Relaxed point defects in LiCu2PS4 (Pmn21)

Each is one defect in a periodic cell, named by the atoms that it adds and removes. Nearby atoms may have rearranged, and its site needn't be the most stable one. Unless it was free, the lattice is the bulk crystal's, which may come from another functional.

Li in place of one S atom (Cu16Li9P8S31, charge -1), loosely relaxed in r2SCAN:
64
Lattice="7.577 6.239 -6.0573 7.577 -6.239 -6.0573 -7.577 6.239 -6.0573" pbc="T T T"
P 7.578 5.059 -15.177
Li 3.801 5.276 -14.977
S 9.307 4.195 -14.462
S 5.928 4.086 -14.447
S 3.746 7.538 -14.226
Li 7.599 0.888 -12.358
P 3.813 1.12 -12.187
Cu 1.865 4.219 -12.214
Cu 5.648 4.226 -12.175
Cu 9.47 4.185 -12.187
P 3.77 7.404 -12.171
Cu 1.988 10.517 -12.18
P 11.332 1.104 -12.082
Li -0.035 7.191 -11.869
S 3.754 5.405 -11.591
S 2.087 2.049 -11.473
S 9.623 2.03 -11.375
S 5.504 2.054 -11.439
S 2.113 8.345 -11.411
S -0.033 4.94 -11.269
S 7.577 4.968 -11.183
S 0.038 11.192 -11.189
Cu 1.852 1.472 -9.351
Li 4.569 5.754 -9.412
P 7.378 -0.946 -9.181
Cu -1.904 2.005 -9.153
Cu 5.738 1.987 -9.168
Cu -1.932 8.161 -9.196
Li 3.846 -0.864 -9.141
Cu 9.343 1.995 -9.103
P 0.115 4.964 -9.145
P 7.623 5.128 -9.109
Cu 1.842 8.247 -9.139
S -0.029 7.055 -8.7
S -1.79 4.189 -8.61
S -0.084 0.809 -8.484
S 9.175 -1.972 -8.442
S 5.943 4.173 -8.381
S 9.322 4.224 -8.399
S 5.758 -2.015 -8.282
S 7.513 0.942 -8.226
S 3.725 1.469 -8.202
S -3.865 7.584 -8.187
S 3.704 7.467 -8.101
Li 1.671 3.614 -7.455
Cu -1.757 4.124 -6.318
Li 7.52 -5.287 -6.089
Cu 5.598 -2.03 -6.053
P 3.721 1.132 -6.114
Cu 5.694 4.239 -6.134
S 0.332 4.877 -6.125
Li -0.098 0.948 -6.018
S -3.667 5.394 -5.55
S 3.741 -0.825 -5.521
S 5.447 -4.181 -5.359
S 2.016 2.061 -5.438
S 5.381 2.091 -5.378
S -2.125 2.112 -5.345
S 3.89 5.402 -5.341
Cu 1.963 4.342 -4.729
Li 3.808 -0.846 -3.093
Cu -1.994 2.117 -3.054
Cu 1.764 2.12 -3.128
S -0.063 0.875 -2.479

Li in place of one S atom (Cu16Li9P8S31, charge -3), loosely relaxed in r2SCAN:
64
Lattice="7.577 6.239 -6.0573 7.577 -6.239 -6.0573 -7.577 6.239 -6.0573" pbc="T T T"
P 7.595 5.137 -15.273
Li 3.826 5.226 -14.951
S 5.898 4.093 -14.476
S 9.312 4.1 -14.501
S 3.829 7.512 -14.235
Li 7.634 1.102 -12.458
Cu 9.443 4.165 -12.257
P 3.812 1.098 -12.16
Cu 1.835 4.168 -12.151
Cu 5.667 4.199 -12.231
P 3.835 7.373 -12.178
Cu 2.06 10.487 -12.25
P 11.396 1.11 -12.065
Li -0.015 0.709 -12.031
Li 0.004 7.229 -11.904
S 3.78 5.374 -11.583
S 2.082 1.995 -11.419
S 5.501 2.044 -11.425
S 9.693 2.042 -11.364
S 2.179 8.316 -11.442
S -0.054 4.99 -11.254
S 0.057 10.897 -11.308
S 7.575 4.985 -11.223
Cu 1.884 1.594 -9.278
Li 4.211 5.48 -9.283
P 7.436 -1.075 -9.157
Cu 5.782 1.922 -9.164
Cu -1.981 8.233 -9.216
Cu 1.92 8.203 -9.177
Li 3.783 -1.005 -9.085
Cu 9.405 1.932 -9.095
Cu -1.915 2.218 -9.133
P -0.011 5.084 -9.112
P 7.604 5.097 -9.149
S -0.044 7.177 -8.768
S -1.964 4.459 -8.599
S 5.918 4.117 -8.454
S 9.308 4.174 -8.454
S 9.222 -2.035 -8.383
S 7.565 0.858 -8.27
S 5.785 -2.08 -8.249
S 3.791 1.296 -8.209
S 0.044 1.75 -8.164
S 3.756 7.408 -8.093
S -3.86 7.581 -8.149
Li 1.164 3.566 -7.445
Cu -1.744 4.165 -6.319
Cu 5.668 4.195 -6.226
P 3.741 1.106 -6.127
S 0.27 5.114 -6.06
Cu 5.594 -2.045 -6.024
Li -0.039 1.019 -6.031
S 3.712 -0.849 -5.528
S -3.667 5.38 -5.505
S 5.394 2.064 -5.405
S 5.519 -4.202 -5.322
S -2.097 2.131 -5.332
S 2.069 2.05 -5.335
S 3.969 5.409 -5.305
Cu 2.072 4.311 -5.102
Li 3.639 -0.749 -3.16
Cu -1.963 2.06 -3.055
Cu 1.755 2.058 -3.047
S -0.06 0.813 -2.426

Li in place of one S atom (Cu16Li9P8S31, charge -2, atomic moments summing to 0.7 μB), loosely relaxed in r2SCAN:
64
Lattice="7.577 6.239 -6.0573 7.577 -6.239 -6.0573 -7.577 6.239 -6.0573" pbc="T T T"
P 7.608 5.082 -15.188
Li 3.814 5.236 -14.954
S 9.342 4.137 -14.468
S 5.924 4.082 -14.445
S 3.793 7.514 -14.222
Li 7.617 1.019 -12.416
P 3.821 1.12 -12.168
Cu 1.842 4.211 -12.186
Cu 5.649 4.225 -12.194
Cu 9.475 4.178 -12.213
P 3.808 7.395 -12.167
Cu 2.023 10.505 -12.205
Li -0.033 0.879 -12.085
P 11.375 1.117 -12.068
Li -0.01 7.22 -11.91
S 3.768 5.4 -11.568
S 2.098 2.043 -11.45
S 9.663 2.033 -11.367
S 5.512 2.056 -11.427
S 2.148 8.338 -11.422
S -0.053 4.984 -11.269
S 7.583 4.958 -11.194
S 0.07 11.109 -11.234
Cu 1.908 1.585 -9.313
Li 4.2 5.469 -9.253
P 7.451 -1.028 -9.18
Cu 5.791 1.955 -9.166
Cu -1.948 8.194 -9.2
Cu 1.91 8.222 -9.154
Li 3.832 -0.943 -9.111
Cu 9.387 1.967 -9.095
Cu -1.921 2.169 -9.127
P 0.03 5.034 -9.136
P 7.611 5.113 -9.123
S -0.02 7.127 -8.742
S -1.918 4.375 -8.612
S 9.22 -2.01 -8.404
S 5.934 4.142 -8.406
S 9.315 4.198 -8.418
S 5.8 -2.053 -8.292
S 7.559 0.883 -8.258
S -0.015 1.323 -8.322
S 3.793 1.364 -8.208
S -3.852 7.592 -8.162
S 3.752 7.426 -8.095
Li 1.015 3.35 -7.452
Cu -1.756 4.144 -6.324
Cu 5.727 4.22 -6.166
Cu 5.599 -2.021 -6.071
P 3.744 1.127 -6.128
S 0.287 5.021 -6.117
Li -0.093 0.942 -6.013
S 3.74 -0.825 -5.526
S -3.665 5.4 -5.521
S 2.039 2.039 -5.376
S 5.396 2.087 -5.384
S 5.48 -4.162 -5.34
S -2.105 2.131 -5.34
S 3.975 5.423 -5.298
Cu 2.105 4.281 -5.149
Li 3.674 -0.772 -3.14
Cu -1.961 2.07 -3.057
Cu 1.771 2.092 -3.085
S -0.049 0.842 -2.449

Li in place of one P atom (Cu16Li9P7S32, charge -4), relaxed in r2SCAN:
64
Lattice="7.577 6.239 -6.0573 7.577 -6.239 -6.0573 -7.577 6.239 -6.0573" pbc="T T T"
P 7.575 5.2 -15.15
Li 3.782 5.248 -15.135
S 5.877 4.288 -14.419
S 9.276 4.292 -14.417
S 3.748 7.394 -14.203
Li 7.576 0.937 -12.277
Cu 1.842 4.244 -12.327
Cu 1.927 10.473 -12.15
P 3.777 1.139 -12.126
P 11.376 1.139 -12.127
Cu 5.653 4.243 -12.149
Cu 9.499 4.246 -12.147
P 3.778 7.326 -12.142
Li -0.001 1.07 -11.97
Li -0.001 7.034 -11.966
S 3.744 5.367 -11.528
S 2.139 2.136 -11.406
S 5.495 2.058 -11.396
S 9.66 2.059 -11.398
S 2.119 8.308 -11.389
S 0 4.88 -11.334
S -0.001 11.248 -11.179
S 7.576 4.986 -11.148
P 7.578 -1.167 -9.209
Li 3.796 -0.992 -9.077
Cu 5.705 1.983 -9.128
Cu 9.449 1.986 -9.13
Cu -1.94 2.084 -9.117
Cu 1.933 2.084 -9.118
Li 0.002 5.089 -9.051
P 7.577 5.079 -9.07
Li -3.751 5.306 -9.076
Li 3.751 5.309 -9.078
Cu -1.851 8.314 -9.117
Cu 1.848 8.32 -9.117
S -0.001 0.959 -8.585
S 5.868 -2.118 -8.51
S 9.287 -2.118 -8.507
S 7.578 0.785 -8.498
S 0 7.314 -8.467
S 5.873 4.157 -8.371
S 9.281 4.157 -8.37
S -1.978 4.147 -8.339
S 1.982 4.147 -8.339
S 3.827 1.156 -8.148
S -3.772 7.535 -8.137
S 3.77 7.537 -8.137
Cu 5.734 -1.994 -6.271
Li 0 0.985 -6.155
P 3.798 1.084 -6.087
Cu -1.979 4.165 -6.145
Cu 1.975 4.167 -6.145
Cu 5.648 4.232 -6.095
S 3.833 -0.873 -5.469
S -3.797 5.426 -5.406
S 3.797 5.427 -5.408
S 5.437 -4.102 -5.347
S -2.093 1.997 -5.34
S 2.095 1.997 -5.342
S 5.455 2.069 -5.33
S -0.001 4.935 -5.209
Cu -1.863 1.913 -3.079
Cu 1.862 1.916 -3.081
S 0.001 0.798 -2.358

Li in place of one P atom (Cu16Li9P7S32, charge -3, atomic moments summing to 0.8 μB), relaxed in r2SCAN:
64
Lattice="7.577 6.239 -6.0573 7.577 -6.239 -6.0573 -7.577 6.239 -6.0573" pbc="T T T"
P 7.576 5.197 -15.164
Li 3.777 5.246 -15.132
S 5.887 4.269 -14.423
S 9.267 4.273 -14.421
S 3.75 7.407 -14.209
Li 7.576 0.915 -12.257
Cu 1.833 4.245 -12.305
Cu 1.925 10.479 -12.159
P 3.79 1.145 -12.129
P 11.364 1.146 -12.129
Cu 5.653 4.245 -12.149
Cu 9.499 4.248 -12.148
P 3.779 7.328 -12.143
Li 0.001 1.062 -11.992
Li 0 7.053 -11.982
S 3.745 5.369 -11.532
S 2.14 2.131 -11.409
S 5.505 2.063 -11.404
S 9.649 2.064 -11.406
S 2.12 8.313 -11.397
S -0.001 4.892 -11.318
S 7.576 4.99 -11.154
S -0.002 11.25 -11.184
P 7.577 -1.16 -9.193
Li 3.8 -0.99 -9.073
Cu 5.708 1.984 -9.134
Cu 9.446 1.986 -9.136
Cu -1.952 2.089 -9.122
Cu 1.949 2.091 -9.122
Li -0.002 5.015 -9.058
P 7.577 5.083 -9.078
Li -3.776 5.301 -9.08
Li 3.778 5.306 -9.081
Cu -1.831 8.315 -9.109
Cu 1.831 8.321 -9.108
S -0.001 0.958 -8.579
S 5.872 -2.119 -8.501
S 9.282 -2.119 -8.498
S 7.578 0.792 -8.495
S 0.002 7.286 -8.478
S 5.879 4.155 -8.376
S 9.275 4.155 -8.374
S -1.985 4.145 -8.318
S 1.988 4.147 -8.32
S 3.825 1.171 -8.151
S -3.771 7.535 -8.14
S 3.77 7.538 -8.14
Cu 5.744 -1.996 -6.25
Li -0.002 0.98 -6.142
P 3.796 1.09 -6.085
Cu -1.986 4.17 -6.126
Cu 1.979 4.173 -6.128
Cu 5.649 4.238 -6.104
S 3.832 -0.87 -5.475
S 5.438 -4.109 -5.351
S -3.806 5.435 -5.409
S 3.805 5.436 -5.412
S -2.097 2.003 -5.343
S 2.094 2.003 -5.345
S 5.457 2.074 -5.339
S -0.001 4.93 -5.191
Cu -1.863 1.916 -3.082
Cu 1.864 1.918 -3.085
S 0.001 0.802 -2.369

Cu in place of one S atom (Cu17Li8P8S31, charge +1), loosely relaxed in r2SCAN:
64
Lattice="7.577 6.239 -6.0573 7.577 -6.239 -6.0573 -7.577 6.239 -6.0573" pbc="T T T"
P 7.564 5.024 -15.202
Li 3.848 5.257 -15.127
S 5.927 4.024 -14.472
S 9.307 4.186 -14.496
S 3.731 7.483 -14.216
P 3.787 1.103 -12.206
Cu 5.664 4.221 -12.214
Cu 9.475 4.246 -12.223
Cu 1.926 4.258 -12.182
P 3.753 7.368 -12.15
Cu 1.933 10.453 -12.212
Li 7.57 1.024 -12.131
P 11.341 1.208 -12.141
Li -0.042 7.098 -12.002
S 2.065 2.048 -11.543
S 3.799 5.391 -11.536
S 5.444 2.072 -11.447
S 9.653 2.107 -11.388
S 2.063 8.295 -11.427
S 7.583 4.964 -11.206
S 0.029 11.204 -11.209
S 0.063 4.866 -11.086
Cu 1.745 1.497 -9.431
Cu 5.629 2.004 -9.186
Li 4.199 5.53 -9.184
Cu 1.837 8.231 -9.16
P 7.529 -1.072 -9.08
Li 3.818 -0.743 -9.065
Cu -1.948 2.004 -9.129
Cu 9.38 2.015 -9.111
P 7.644 5.124 -9.14
Cu -1.787 8.06 -9.149
P 0.189 4.905 -8.983
S -0.122 0.754 -8.498
S 0.088 6.949 -8.456
S 5.849 -2.035 -8.373
S 9.244 -2.006 -8.385
S 7.484 0.886 -8.434
S 5.975 4.163 -8.4
S 9.346 4.21 -8.425
S -1.641 4.113 -8.341
S 3.57 1.839 -8.168
S -3.798 7.48 -8.213
Cu 1.847 3.593 -8.114
S 3.769 7.595 -8.141
Cu 5.719 4.255 -6.15
Li 7.491 -5.291 -6.079
Cu 5.708 -1.951 -6.093
Li -0.129 0.913 -6.065
P 3.697 1.285 -6.088
Cu -1.927 4.224 -6.111
S 3.764 -0.72 -5.681
Cu 1.989 4.307 -5.604
S -3.794 5.403 -5.47
S 3.851 5.444 -5.514
S 1.937 2.107 -5.352
S 5.447 -4.109 -5.335
S -2.142 2.069 -5.343
S 5.402 2.135 -5.345
S -0.069 5.062 -5.091
Li 3.915 -0.973 -3.166
Cu -1.878 2.029 -3.081
Cu 1.853 2.064 -3.072
S -0.007 0.85 -2.455

Cu in place of one S atom (Cu17Li8P8S31, charge -1), loosely relaxed in r2SCAN:
64
Lattice="7.577 6.239 -6.0573 7.577 -6.239 -6.0573 -7.577 6.239 -6.0573" pbc="T T T"
P 7.58 5.131 -15.152
S 5.867 4.204 -14.438
S 9.26 4.158 -14.443
S 3.857 7.6 -14.302
Cu 2.217 4.196 -12.364
Li 0.2 0.875 -12.18
Li 7.502 0.896 -12.236
Cu 5.634 4.247 -12.165
P 3.792 7.45 -12.229
Cu 1.865 10.51 -12.195
P 3.828 1.161 -12.131
P 11.332 1.166 -12.08
Cu 9.486 4.155 -12.149
Li -0.016 6.922 -11.956
S 9.456 1.985 -11.46
S 3.788 5.478 -11.52
S 2.048 8.318 -11.517
S 2.1 2.147 -11.389
S 5.53 2.071 -11.395
S 7.56 4.99 -11.196
S -0.047 11.2 -11.164
Cu 0.077 3.984 -10.936
Cu 9.441 1.994 -9.201
Cu -1.724 2.189 -9.187
Cu -1.896 8.289 -9.17
Cu 1.902 8.279 -9.249
P 7.535 -1.1 -9.11
Li 3.728 -0.921 -9.064
Li 11.363 -0.89 -9.147
Cu 5.73 1.987 -9.111
Cu 1.829 2.12 -9.119
P 7.556 5.107 -9.127
P 0.042 5.166 -9.138
Li -3.763 5.291 -9.067
Li 3.764 5.289 -9.044
S 0.018 7.164 -8.574
S 5.82 -2.055 -8.484
S 9.245 -2.093 -8.453
S 0.029 0.833 -8.426
S 7.585 0.828 -8.379
S 5.878 4.165 -8.379
S 9.254 4.181 -8.408
S 1.704 4.23 -8.264
S -1.681 4.308 -8.287
S 3.767 1.288 -8.151
S 3.695 7.449 -8.169
S -3.781 7.535 -8.143
Cu 5.431 -2.014 -6.282
P 3.766 1.13 -6.087
Cu -1.961 4.31 -6.061
Cu 5.587 4.256 -6.104
Li -0.051 0.972 -6.015
Cu 1.861 4.182 -6.029
S 3.763 -0.854 -5.458
S 3.701 5.349 -5.463
S 6.264 -3.829 -5.359
S 5.488 2.034 -5.384
S -2.136 2.126 -5.352
S -3.843 5.442 -5.434
S 2.07 2.012 -5.328
S -0.029 4.997 -5.106
Cu 1.84 1.953 -3.069
Cu -1.981 1.987 -3.048
S -0.056 0.835 -2.463

Cu in place of one S atom (Cu17Li8P8S31, charge -3), relaxed in r2SCAN:
64
Lattice="7.577 6.239 -6.0573 7.577 -6.239 -6.0573 -7.577 6.239 -6.0573" pbc="T T T"
P 7.6 5.149 -15.181
Li 3.769 5.208 -15
S 9.298 4.045 -14.468
S 5.868 4.131 -14.447
S 3.857 7.481 -14.206
Li 7.661 1.072 -12.479
Cu 9.441 4.134 -12.221
Cu 5.665 4.219 -12.19
Cu 2.056 10.505 -12.209
P 3.853 1.119 -12.125
P 11.416 1.079 -12.098
Cu 1.885 4.226 -12.142
P 3.859 7.367 -12.139
Li 0.034 0.779 -11.992
Li 0.034 7.271 -11.917
S 3.803 5.397 -11.472
S 5.559 2.041 -11.409
S 9.712 2.005 -11.362
S 2.146 2.059 -11.375
S 2.201 8.331 -11.426
S -0.074 5.013 -11.335
S 7.582 5.009 -11.209
S 0.07 10.98 -11.237
P 7.465 -1.055 -9.173
Cu 2.038 1.869 -9.196
P -0.095 5.149 -9.237
Cu 1.982 8.163 -9.162
Cu -1.998 8.29 -9.19
Li 3.756 -1.029 -9.084
Cu 9.443 1.929 -9.086
Cu 5.83 1.96 -9.136
Cu -1.891 2.217 -9.11
P 7.553 5.105 -9.133
Li 3.461 5.08 -8.988
S -0.057 7.206 -8.796
S -2.038 4.494 -8.675
S 5.843 4.159 -8.469
S 9.252 4.162 -8.419
S 5.791 -2.071 -8.304
S 9.2 -2.032 -8.344
S 7.597 0.862 -8.251
S 3.87 1.242 -8.179
S 0.121 1.736 -8.209
S 3.808 7.298 -8.132
S -3.845 7.59 -8.108
Cu 0.737 3.773 -7.728
Cu -1.68 4.155 -6.424
Cu 5.752 4.149 -6.231
Cu 5.588 -2.085 -6.09
P 3.785 1.066 -6.099
Li 0.011 1.064 -6.028
S 0.335 5.076 -5.996
Cu 2.259 4.142 -5.67
S 3.738 -0.889 -5.516
S -3.645 5.393 -5.495
S 5.434 2.044 -5.378
S 5.52 -4.219 -5.321
S 2.139 1.98 -5.258
S -2.07 2.147 -5.344
S 4.015 5.384 -5.335
Li 3.514 -0.719 -3.154
Cu -1.938 2.054 -3.065
Cu 1.762 2.055 -2.987
S -0.057 0.817 -2.396

Cu in place of one S atom (Cu17Li8P8S31, charge -2, atomic moments summing to 0.8 μB), loosely relaxed in r2SCAN:
64
Lattice="7.577 6.239 -6.0573 7.577 -6.239 -6.0573 -7.577 6.239 -6.0573" pbc="T T T"
P 7.618 5.115 -15.16
Li 3.791 5.182 -15.02
S 9.326 4.048 -14.469
S 5.895 4.103 -14.45
S 3.838 7.454 -14.223
Li 7.637 1.116 -12.429
Cu 5.685 4.218 -12.201
Cu 9.481 4.155 -12.223
P 3.839 7.373 -12.159
Cu 2.024 10.484 -12.205
P 3.845 1.128 -12.129
P 11.405 1.088 -12.109
Cu 1.924 4.221 -12.077
Li 0.023 0.829 -12.041
Li 0.032 7.18 -11.953
S 3.826 5.399 -11.499
S 2.134 2.037 -11.384
S 9.707 2.016 -11.378
S 5.546 2.054 -11.407
S 2.163 8.314 -11.443
S -0.05 4.94 -11.233
S 7.604 4.987 -11.21
S 0.076 11.065 -11.222
Cu 2.011 1.771 -9.216
Cu 5.833 1.944 -9.154
Cu 1.941 8.171 -9.184
Cu -1.953 8.258 -9.198
P 7.538 -1.095 -9.116
Li 3.777 -0.998 -9.07
Cu 9.452 1.953 -9.104
Cu -1.959 2.219 -9.145
P -0.19 5.115 -9.145
P 7.596 5.103 -9.138
Li 3.901 5.222 -9.098
S -0.047 7.166 -8.741
S -2.132 4.48 -8.635
S 5.919 4.128 -8.428
S 9.294 4.174 -8.418
S 5.818 -2.082 -8.347
S 9.236 -2.067 -8.295
S 7.613 0.852 -8.3
S 0.073 1.749 -8.27
S 3.863 1.284 -8.189
S 3.793 7.365 -8.137
S -3.819 7.608 -8.114
Cu 0.538 3.749 -7.565
Cu -1.834 4.238 -6.359
Cu 5.768 4.168 -6.186
Cu 5.63 -2.075 -6.127
Li -0.021 1.012 -6.085
P 3.804 1.085 -6.117
S 0.212 5.103 -5.884
Cu 2.17 4.161 -5.615
S 3.776 -0.874 -5.545
S -3.685 5.403 -5.475
S 5.458 2.046 -5.383
S -2.087 2.129 -5.361
S 3.969 5.372 -5.382
S 5.511 -4.213 -5.345
S 2.119 1.976 -5.302
Li 3.481 -0.668 -3.201
Cu -1.921 2.032 -3.086
Cu 1.802 2.046 -3.027
S -0.035 0.819 -2.423

Cu in place of one P atom (Cu17Li8P7S32, charge -4), loosely relaxed in r2SCAN:
64
Lattice="7.577 6.239 -6.0573 7.577 -6.239 -6.0573 -7.577 6.239 -6.0573" pbc="T T T"
P 7.576 5.19 -15.149
S 5.858 4.295 -14.416
S 9.295 4.298 -14.413
S 3.758 7.414 -14.202
Li 7.574 0.922 -12.273
Cu 1.831 4.229 -12.316
Cu 1.926 10.465 -12.152
P 3.782 1.133 -12.127
P 11.371 1.132 -12.128
Cu 5.647 4.243 -12.147
Cu 9.505 4.246 -12.145
P 3.779 7.325 -12.136
Li 0 1.05 -11.979
Li 0.001 7.04 -12.006
S 3.74 5.367 -11.522
S 2.134 2.127 -11.406
S 5.5 2.054 -11.399
S 9.654 2.054 -11.402
S 2.116 8.303 -11.385
S 0.001 4.897 -11.309
S 7.575 4.984 -11.158
S -0.002 11.237 -11.183
P 7.577 -1.16 -9.205
Li 3.795 -0.971 -9.084
Li 11.36 -0.972 -9.086
Cu 5.701 1.982 -9.13
Cu 9.454 1.987 -9.133
Cu -1.93 2.074 -9.119
Cu 1.923 2.07 -9.117
P 7.577 5.085 -9.077
Li -3.717 5.269 -9.064
Li 3.715 5.271 -9.064
Cu -1.868 8.341 -9.122
Cu 1.867 8.346 -9.122
Cu 0.002 5.203 -9.043
S -0.002 0.948 -8.58
S 5.865 -2.113 -8.498
S 9.289 -2.113 -8.497
S 7.579 0.796 -8.499
S 0.001 7.364 -8.469
S -1.894 4.144 -8.351
S 1.895 4.141 -8.351
S 5.876 4.155 -8.375
S 9.278 4.156 -8.372
S 3.817 1.176 -8.143
S -3.772 7.505 -8.142
S 3.771 7.507 -8.143
Cu 5.743 -2.005 -6.26
Li -0.001 0.98 -6.153
Cu -1.978 4.156 -6.155
Cu 1.975 4.155 -6.154
P 3.797 1.086 -6.077
Cu 5.649 4.225 -6.098
S 3.838 -0.873 -5.466
S 5.443 -4.112 -5.351
S -3.792 5.414 -5.415
S 3.793 5.414 -5.417
S -2.095 1.997 -5.336
S 2.094 1.997 -5.337
S 5.462 2.064 -5.328
S 0 4.926 -5.197
Cu -1.869 1.923 -3.074
Cu 1.869 1.924 -3.074
S 0.001 0.804 -2.361

Cu in place of one P atom (Cu17Li8P7S32, charge -3, atomic moments summing to 0.8 μB), loosely relaxed in r2SCAN:
64
Lattice="7.577 6.239 -6.0573 7.577 -6.239 -6.0573 -7.577 6.239 -6.0573" pbc="T T T"
P 7.576 5.195 -15.153
Li 3.788 5.274 -15.133
S 5.885 4.26 -14.431
S 9.268 4.261 -14.429
S 3.763 7.442 -14.203
Cu 1.849 4.214 -12.313
Li 7.576 0.938 -12.167
Cu 5.654 4.241 -12.158
Cu 9.498 4.244 -12.156
P 3.784 1.129 -12.134
P 11.37 1.13 -12.134
P 3.774 7.334 -12.14
Cu 1.918 10.464 -12.146
Li 0 1.053 -12.002
Li -0.001 7.007 -11.991
S 3.749 5.374 -11.537
S 2.137 2.112 -11.41
S 5.486 2.063 -11.394
S 9.668 2.064 -11.396
S 2.101 8.295 -11.385
S -0.001 4.828 -11.309
S 7.576 4.983 -11.155
S -0.002 11.255 -11.176
P 7.577 -1.167 -9.197
Li 3.788 -0.965 -9.075
Cu 5.708 1.98 -9.13
Cu 9.446 1.983 -9.132
Cu -1.935 2.109 -9.126
Cu 1.933 2.108 -9.126
Cu 0.001 5.126 -9.074
P 7.577 5.082 -9.08
Li 3.791 5.305 -9.087
Cu -1.834 8.284 -9.099
Cu 1.831 8.287 -9.099
S 0 0.952 -8.568
S 5.865 -2.11 -8.495
S 9.29 -2.11 -8.493
S 7.578 0.784 -8.493
S -1.936 4.2 -8.377
S 1.938 4.199 -8.376
S 5.884 4.152 -8.368
S 9.27 4.153 -8.365
S 0 7.266 -8.372
S 3.813 1.203 -8.145
S -3.778 7.529 -8.143
S 3.775 7.53 -8.144
Cu 5.726 -2.024 -6.257
Cu -1.977 4.18 -6.166
Cu 1.974 4.182 -6.165
Li -0.001 0.977 -6.133
P 3.801 1.095 -6.082
Cu 5.657 4.222 -6.091
S 3.828 -0.866 -5.48
S 5.441 -4.126 -5.352
S -2.102 2.021 -5.351
S 2.101 2.021 -5.353
S -3.799 5.416 -5.419
S 3.8 5.417 -5.42
S 5.474 2.056 -5.326
S -0.001 4.927 -5.191
Cu -1.865 1.931 -3.09
Cu 1.864 1.933 -3.091
Li 3.786 -0.935 -3.029
S 0.001 0.803 -2.38

P in place of one Li atom (Cu16Li7P9S32, charge +1, atomic moments summing to 0.7 μB), loosely relaxed in r2SCAN:
64
Lattice="7.577 6.239 -6.0573 7.577 -6.239 -6.0573 -7.577 6.239 -6.0573" pbc="T T T"
P 7.574 5.202 -14.989
S 5.886 4.187 -14.441
S 9.262 4.187 -14.439
S 3.74 7.518 -14.192
Cu 5.617 4.253 -12.157
Cu 9.532 4.255 -12.156
Cu 1.862 10.573 -12.198
Li 7.574 0.814 -12.134
P 3.935 1.089 -12.146
P 11.213 1.089 -12.145
Cu 1.903 4.167 -12.145
Li -0.003 7.135 -12.081
P 3.729 7.395 -12.13
P -0.001 1.177 -11.671
S 3.736 5.418 -11.515
S 5.596 2.064 -11.414
S 9.552 2.065 -11.416
S 2.03 8.367 -11.421
S 2.257 2.036 -11.337
S -0.003 11.575 -11.253
S -0.004 4.914 -11.172
S 7.574 4.971 -11.216
Cu -1.839 8.255 -9.161
Cu 1.832 8.257 -9.163
P 7.574 -1.195 -9.074
Li 3.829 -0.945 -9.056
Li 11.32 -0.944 -9.057
Cu -1.89 1.981 -9.084
Cu 1.883 1.984 -9.085
Cu 5.75 1.989 -9.141
Cu 9.397 1.992 -9.143
P -0.003 5.074 -9.11
P 7.574 5.101 -9.15
Li -3.78 5.281 -9.076
Li 3.774 5.281 -9.077
S 7.575 0.772 -8.458
S -0.002 7.039 -8.495
S 5.877 -2.123 -8.352
S -1.694 4.152 -8.368
S 1.689 4.154 -8.366
S 5.889 4.17 -8.41
S 9.26 4.171 -8.408
S 9.272 -2.123 -8.35
S -0.002 0.899 -8.325
S 3.83 1.278 -8.134
S -3.729 7.5 -8.142
S 3.722 7.5 -8.141
Cu 5.667 -2.074 -6.09
P 3.842 1.157 -6.072
Cu -1.908 4.196 -6.108
Cu 1.901 4.199 -6.106
Cu 5.709 4.331 -6.143
Li -0.003 1.016 -5.871
S 3.836 -0.821 -5.457
S -3.752 5.379 -5.458
S 3.747 5.379 -5.458
S 5.542 2.128 -5.362
S 5.315 -4.203 -5.279
S -2.165 2.065 -5.315
S 2.159 2.066 -5.317
S -0.004 4.884 -5.082
Cu -1.905 1.953 -3.053
Cu 1.898 1.955 -3.055
S -0.003 0.828 -2.502

P in place of one Cu atom (Cu15Li8P9S32, charge +2), loosely relaxed in r2SCAN:
64
Lattice="7.577 6.239 -6.0573 7.577 -6.239 -6.0573 -7.577 6.239 -6.0573" pbc="T T T"
P 7.527 4.939 -15.192
Li 3.801 5.314 -15.093
S 5.846 4.026 -14.461
S 9.246 4.112 -14.442
S 3.786 7.549 -14.212
P 3.882 1.046 -12.151
Cu 1.928 4.227 -12.16
Cu 5.672 4.205 -12.199
Cu 9.457 4.21 -12.178
P 3.792 7.373 -12.155
Cu 1.914 10.427 -12.192
Li 7.643 0.933 -12.131
P 11.367 1.178 -12.113
Li -0.003 7.192 -12.092
S 3.82 5.395 -11.565
S 5.527 2.039 -11.46
S 9.665 2.076 -11.381
S 2.1 8.279 -11.407
S 2.147 2.079 -11.306
S 0.028 4.953 -11.164
S 7.566 4.952 -11.178
S -0.009 11.109 -11.197
Cu 5.71 2.004 -9.202
Li 4.075 5.535 -9.192
Cu -2.002 8.156 -9.216
Li 3.759 -1.06 -9.125
P 7.572 -1.129 -9.091
Cu -1.854 1.955 -9.143
Cu 9.417 1.988 -9.127
P 7.592 5.087 -9.111
Li -3.718 5.174 -9.091
P 0.047 5.173 -9.116
Cu 1.847 8.206 -9.148
P 1.867 2.223 -9.046
S -0.112 0.635 -8.475
S 7.545 0.837 -8.469
S -0.074 7.127 -8.529
S 5.887 -2.067 -8.372
S 9.275 -2.068 -8.364
S 5.888 4.154 -8.401
S 9.28 4.156 -8.394
S 3.707 1.355 -8.313
S -1.522 4.095 -8.34
S 1.929 4.572 -8.345
S -3.886 7.449 -8.139
S 3.786 7.619 -8.109
Cu 5.635 4.256 -6.155
Cu 5.666 -1.959 -6.106
Cu -1.877 4.202 -6.098
Cu 1.956 4.333 -6.097
Li 7.482 -5.355 -5.998
Li -0.086 0.903 -6.029
P 3.678 1.165 -6.027
S 3.736 -0.815 -5.566
S -3.774 5.343 -5.491
S 1.999 2.124 -5.389
S 5.388 2.09 -5.422
S 3.834 5.455 -5.419
S 5.476 -4.111 -5.333
S -2.106 2.063 -5.33
S 0.009 4.977 -5.098
Cu -1.859 2.001 -3.071
Cu 1.786 2.024 -3.093
S -0.02 0.809 -2.402
